Relaxed crystal structures

AgNO3 (R3c), relaxed in r2SCAN:
{"group": "R3c", "cell": {"a": 5.155, "c": 16.388}, "sites": [["Ag", "6a", 0, 0, 0.0065], ["N", "6a", 0, 0, 0.2311], ["O", "18b", 0.2686, 0.0616, 0.2305]]}

AgNO3 (P63/m), relaxed in r2SCAN:
{"group": "P6_3/m", "cell": {"a": 5.022, "c": 5.792}, "sites": [["Ag", "2b", 0, 0, 0], ["N", "2c", "1/3", "2/3", 0.25], ["O", "6h", 0.066, 0.4383, 0.25]]}

CsNO3 (P63/mmc), relaxed in r2SCAN:
{"group": "P6_3/mmc", "cell": {"a": 5.36, "c": 7.679}, "sites": [["Cs", "2a", 0, 0, 0], ["N", "2c", "1/3", "2/3", 0.25], ["O", "6h", 0.4686, 0.9372, 0.25]]}

AgNO3 (Pnma), relaxed in r2SCAN:
{"group": "Pnma", "cell": {"a": 9.053, "b": 5.837, "c": 4.886}, "sites": [["Ag", "4a", 0, 0, 0], ["N", "4c", 0.1758, 0.25, 0.4797], ["O", "4c", 0.0485, 0.25, 0.5819], ["O", "4c", 0.1913, 0.25, 0.2241], ["O", "4c", 0.2871, 0.25, 0.6321]]}

AgNO3 (P21/m), relaxed in r2SCAN:
{"group": "P2_1/m", "cell": {"a": 5.213, "b": 5.488, "c": 5.302, "beta": 121.87}, "sites": [["Ag", "2e", 1.0663, 0.25, 0.9122], ["N", "2e", 0.382, 0.25, 0.5718], ["O", "2e", 0.1045, 0.25, 0.3766], ["O", "2e", 0.5716, 0.25, 0.4942], ["O", "2e", 0.469, 0.25, 0.841]]}

AgNO3 (Ama2), relaxed in r2SCAN:
{"group": "Ama2", "cell": {"a": 5.588, "b": 5.151, "c": 9.172}, "sites": [["Ag", "4b", 0.25, 0.8446, 0], ["N", "4b", 0.25, 0.8461, 0.3239], ["O", "4b", 0.25, 0.6677, 0.2326], ["O", "4b", 0.25, 0.079, 0.2854], ["O", "4b", 0.25, 0.7925, 0.4592]]}

AgNO3 (Pnma), relaxed in r2SCAN:
{"group": "Pnma", "cell": {"a": 9.032, "b": 5.531, "c": 5.222}, "sites": [["Ag", "4c", 0.0728, 0.25, 0.0034], ["N", "4c", 0.406, 0.25, 0.0193], ["O", "4c", 0.5404, 0.25, 0.9655], ["O", "4c", 0.3105, 0.25, 0.8457], ["O", "4c", 0.3655, 0.25, 0.2509]]}

AgNO3 (Pnma), relaxed in PBEsol:
{"group": "Pnma", "cell": {"a": 8.863, "b": 5.705, "c": 5.337}, "sites": [["Ag", "4c", 0.0453, 0.25, 0.0059], ["N", "4c", 0.384, 0.25, 0.0183], ["O", "4c", 0.5181, 0.25, 0.9505], ["O", "4c", 0.2795, 0.25, 0.859], ["O", "4c", 0.35, 0.25, 0.2495]]}
